Relaxed structures: Pbcm PbO(100) on P63/mmc MoS2(0001)

2 cells of PbO(100) on 6 of MoS2(0001), with [010] along [1-100]; the film is strained by +0.8% and −0.1% in the plane and +0.2% along its normal. The learned potential PET-MAD placed the film on the substrate, for up to three pairs of terminations. DFT then relaxed up to 6 Å on each side of the interface, with the rest of the substrate held and the rest of the film rigid, and the same atoms of each slab alone.

The interface (24 Mo, 32 O, 32 Pb and 48 S atoms), relaxed in r2SCAN+rVV10:
136
Lattice="0 5.4989 0 -9.5243 0 0 0 0 60.48" pbc="T T F"
S -7.938 0.918 7.452
S -4.763 0.918 7.452
S -1.589 0.918 7.452
S -6.351 3.667 7.452
S -3.176 3.667 7.452
S -0.001 3.667 7.452
Mo -6.352 1.833 9.007
Mo -3.177 1.833 9.007
Mo -0.002 1.833 9.007
Mo -7.939 4.583 9.007
Mo -4.764 4.583 9.007
Mo -1.59 4.583 9.007
S -7.939 0.918 10.563
S -4.764 0.918 10.563
S -1.589 0.918 10.563
S -6.352 3.668 10.563
S -3.177 3.668 10.563
S -0.002 3.668 10.563
S -6.349 1.833 13.613
S -3.175 1.833 13.613
S 0 1.833 13.613
S -7.937 4.582 13.613
S -4.762 4.582 13.613
S -1.587 4.582 13.613
Mo -7.937 0.916 15.168
Mo -4.762 0.916 15.168
Mo -1.587 0.916 15.168
Mo -6.349 3.666 15.168
Mo -3.175 3.666 15.168
Mo 0 3.666 15.168
S -6.349 1.833 16.724
S -3.175 1.833 16.724
S 0 1.833 16.724
S -7.937 4.582 16.724
S -4.762 4.582 16.724
S -1.587 4.582 16.724
S -7.937 0.916 19.814
S -4.762 0.916 19.814
S -1.587 0.916 19.814
S -6.349 3.666 19.814
S -3.175 3.666 19.814
S 0 3.666 19.814
Mo -6.349 1.833 21.37
Mo -3.175 1.833 21.37
Mo 0 1.833 21.37
Mo -7.937 4.582 21.37
Mo -4.762 4.582 21.37
Mo -1.587 4.582 21.37
S -7.937 0.916 22.925
S -4.762 0.916 22.925
S -1.587 0.916 22.925
S -6.349 3.666 22.925
S -3.175 3.666 22.925
S 0 3.666 22.925
S -9.52 1.836 26.021
S -6.346 1.829 26.024
S -3.174 1.834 26.023
S -7.932 4.584 26.021
S -4.76 4.58 26.022
S -1.586 4.587 26.019
Mo -7.935 0.916 27.58
Mo -4.758 0.912 27.58
Mo -1.584 0.922 27.575
Mo -9.521 3.672 27.575
Mo -6.347 3.662 27.577
Mo -3.171 3.667 27.578
S -6.345 1.826 29.137
S -3.17 1.834 29.137
S 0.001 1.842 29.133
S -7.934 4.58 29.133
S -4.761 4.573 29.134
S -1.583 4.593 29.129
Pb -9.079 0.526 32.47
Pb -4.323 0.539 32.467
Pb -1.938 3.145 32.467
Pb -6.701 3.162 32.469
O -6.665 0.972 33.027
O -1.899 0.958 33.023
O -9.042 2.716 33.026
O -4.282 2.726 33.027
O -6.662 3.724 34.623
O -1.898 3.718 34.618
O -9.041 5.461 34.624
O -4.281 5.466 34.619
Pb -6.701 0.407 35.181
Pb -1.938 0.401 35.177
Pb -9.08 3.279 35.18
Pb -4.32 3.285 35.179
Pb -9.082 0.545 38.377
Pb -4.32 0.545 38.377
Pb -6.701 3.169 38.377
Pb -1.939 3.169 38.377
O -6.701 0.978 38.94
O -1.939 0.978 38.94
O -9.082 2.736 38.94
O -4.32 2.736 38.94
O -6.701 3.728 40.538
O -1.939 3.728 40.538
O -9.082 5.485 40.538
O -4.32 5.485 40.538
Pb -6.701 0.42 41.101
Pb -1.939 0.42 41.101
Pb -9.082 3.295 41.101
Pb -4.32 3.295 41.101
Pb -9.082 0.545 44.302
Pb -4.32 0.545 44.302
Pb -6.701 3.169 44.303
Pb -1.939 3.169 44.303
O -6.701 0.978 44.865
O -1.939 0.978 44.865
O -9.082 2.736 44.865
O -4.32 2.736 44.865
O -6.701 3.728 46.464
O -1.939 3.728 46.464
O -9.082 5.485 46.464
O -4.32 5.485 46.464
Pb -6.701 0.42 47.027
Pb -1.939 0.42 47.027
Pb -9.082 3.295 47.027
Pb -4.32 3.295 47.027
Pb -9.071 0.534 50.243
Pb -4.309 0.534 50.243
Pb -6.689 3.154 50.239
Pb -1.927 3.154 50.239
O -6.697 0.968 50.8
O -1.935 0.968 50.8
O -9.076 2.721 50.798
O -4.314 2.721 50.798
O -6.694 3.715 52.395
O -1.931 3.715 52.395
O -9.076 5.472 52.397
O -4.314 5.472 52.397
Pb -6.694 0.403 52.953
Pb -1.932 0.403 52.953
Pb -9.075 3.281 52.952
Pb -4.313 3.281 52.952

The strained slab of Pbcm PbO(100) alone (32 O and 32 Pb atoms), relaxed in r2SCAN+rVV10:
64
Lattice="0 5.4989 0 -9.5243 0 0 0 0 33.6" pbc="T T F"
Pb -9.07 0.554 6.55
Pb -4.307 0.554 6.55
Pb -6.688 3.166 6.549
Pb -1.926 3.167 6.549
O -6.611 0.986 7.12
O -1.848 0.986 7.121
O -8.991 2.734 7.121
O -4.229 2.735 7.121
O -6.611 3.738 8.69
O -1.849 3.738 8.69
O -8.993 5.481 8.691
O -4.23 5.482 8.69
Pb -6.687 0.419 9.264
Pb -1.925 0.419 9.264
Pb -9.067 3.302 9.264
Pb -4.305 3.302 9.264
Pb -9.06 0.564 12.483
Pb -4.298 0.564 12.483
Pb -6.679 3.188 12.483
Pb -1.917 3.188 12.483
O -6.678 0.997 13.046
O -1.916 0.997 13.046
O -9.06 2.755 13.046
O -4.298 2.755 13.046
O -9.059 0.005 14.645
O -4.297 0.005 14.645
O -6.678 3.747 14.645
O -1.916 3.747 14.645
Pb -6.678 0.439 15.208
Pb -1.916 0.439 15.208
Pb -9.06 3.313 15.208
Pb -4.297 3.313 15.208
Pb -9.06 0.564 18.409
Pb -4.298 0.564 18.409
Pb -6.679 3.188 18.409
Pb -1.917 3.188 18.409
O -6.678 0.997 18.972
O -1.916 0.997 18.972
O -9.06 2.755 18.972
O -4.298 2.755 18.972
O -9.059 0.005 20.57
O -4.297 0.005 20.57
O -6.678 3.747 20.57
O -1.916 3.747 20.57
Pb -6.678 0.439 21.133
Pb -1.916 0.439 21.133
Pb -9.06 3.313 21.133
Pb -4.297 3.313 21.133
Pb -9.048 0.553 24.349
Pb -4.286 0.553 24.349
Pb -6.667 3.173 24.346
Pb -1.904 3.173 24.346
O -6.675 0.987 24.906
O -1.913 0.987 24.906
O -9.053 2.74 24.904
O -4.291 2.74 24.904
O -6.671 3.733 26.502
O -1.909 3.733 26.502
O -9.053 5.49 26.503
O -4.291 5.49 26.503
Pb -6.671 0.422 27.06
Pb -1.909 0.422 27.06
Pb -9.052 3.3 27.058
Pb -4.29 3.3 27.058
